Relaxed structures: Fm-3m TbAs(100) on R-3m CuGaO2(01-12)

2 cells of TbAs(100) on 2 of CuGaO2(01-12), with [010] along [2-1-10]; the film is strained by +2.6% and +1.7% in the plane and −0.4% along its normal. The learned potential PET-MAD placed the film on the substrate, for up to three pairs of terminations. DFT then relaxed up to 6 Å on each side of the interface, with the rest of the substrate held and the rest of the film rigid, and the same atoms of each slab alone.

The interface (8 As, 18 Cu, 18 Ga, 36 O and 8 Tb atoms), relaxed in r2SCAN+rVV10:
88
Lattice="5.92 0 0 0 5.9763 0 0 0 44.8" pbc="T T F"
O 2.959 1.851 6.544
O 5.919 1.851 6.544
Cu 0.001 0.082 7.114
Cu 2.961 0.082 7.114
Ga 1.479 2.864 7.131
Ga 4.439 2.864 7.131
O 0.001 4.229 7.498
O 2.961 4.229 7.498
O 1.481 2.615 9.048
O 4.441 2.615 9.048
Cu 1.483 0.838 9.549
Cu 4.442 0.838 9.549
Ga 0 3.848 9.483
Ga 2.96 3.848 9.483
O 1.481 5.037 10.022
O 4.441 5.037 10.022
O 0 3.352 11.421
O 2.96 3.352 11.421
Cu 0 1.578 11.95
Cu 2.96 1.578 11.95
Ga 1.48 4.566 11.95
Ga 4.44 4.566 11.95
O 0 5.78 12.48
O 2.96 5.78 12.48
O 1.48 4.085 13.877
O 4.44 4.085 13.877
Cu 1.48 2.311 14.407
Cu 4.44 2.311 14.407
Ga 0 5.299 14.407
Ga 2.96 5.299 14.407
O 1.48 0.537 14.936
O 4.44 0.537 14.936
O 0 4.818 16.334
O 2.96 4.818 16.334
Ga 1.48 0.056 16.863
Ga 4.44 0.056 16.863
Cu 0 3.044 16.863
Cu 2.96 3.044 16.863
O 0 1.27 17.393
O 2.96 1.27 17.393
O 1.48 5.551 18.79
O 4.44 5.551 18.79
Ga 0 0.789 19.32
Ga 2.96 0.789 19.32
Cu 1.48 3.777 19.32
Cu 4.44 3.777 19.32
O 1.48 2.003 19.849
O 4.44 2.003 19.849
O 0 0.308 21.247
O 2.96 0.308 21.247
Ga 1.48 1.522 21.776
Ga 4.44 1.522 21.776
Cu 0 4.51 21.776
Cu 2.96 4.51 21.776
O 0 2.73 22.313
O 2.96 2.742 22.299
O 1.502 1.038 23.687
O 4.418 1.037 23.688
Ga 2.961 2.288 24.212
Cu 1.504 5.233 24.178
Cu 4.416 5.232 24.179
Ga 0 2.193 24.253
O 1.455 3.477 24.757
O 4.465 3.476 24.759
O 5.919 1.66 26.101
O 2.959 1.84 26.153
Cu 2.957 0.021 26.461
Ga 1.501 3.048 26.67
Ga 4.421 3.043 26.675
O 2.961 4.312 27.155
Cu 0.01 0.361 27.481
O 0.002 3.709 27.558
Tb 2.971 5.407 29.444
As 2.972 2.404 29.487
Tb 0.01 2.595 29.634
As 0.013 5.653 29.66
Tb 2.973 2.527 32.427
As 2.973 5.497 32.41
As 0.013 2.577 32.48
Tb 0.013 5.545 32.461
Tb 0.014 2.547 35.348
As 2.971 2.547 35.317
As 0.011 5.535 35.317
Tb 2.974 5.535 35.348
Tb 2.97 2.549 38.119
Tb 0.01 5.537 38.119
As 0.013 2.549 38.258
As 2.972 5.537 38.258

The strained slab of Fm-3m TbAs(100) alone (8 As and 8 Tb atoms), relaxed in r2SCAN+rVV10:
16
Lattice="5.92 0 0 0 5.9763 0 0 0 22.4" pbc="T T F"
As 2.973 2.559 6.832
As 0.013 5.547 6.832
Tb 0.011 2.559 6.975
Tb 2.971 5.547 6.975
Tb 2.974 2.557 9.74
Tb 0.014 5.545 9.74
As 0.013 2.558 9.78
As 2.973 5.547 9.78
As 2.973 2.555 12.628
As 0.013 5.543 12.628
Tb 0.015 2.555 12.658
Tb 2.975 5.543 12.658
Tb 2.971 2.556 15.429
Tb 0.011 5.544 15.429
As 0.014 2.556 15.568
As 2.974 5.544 15.568
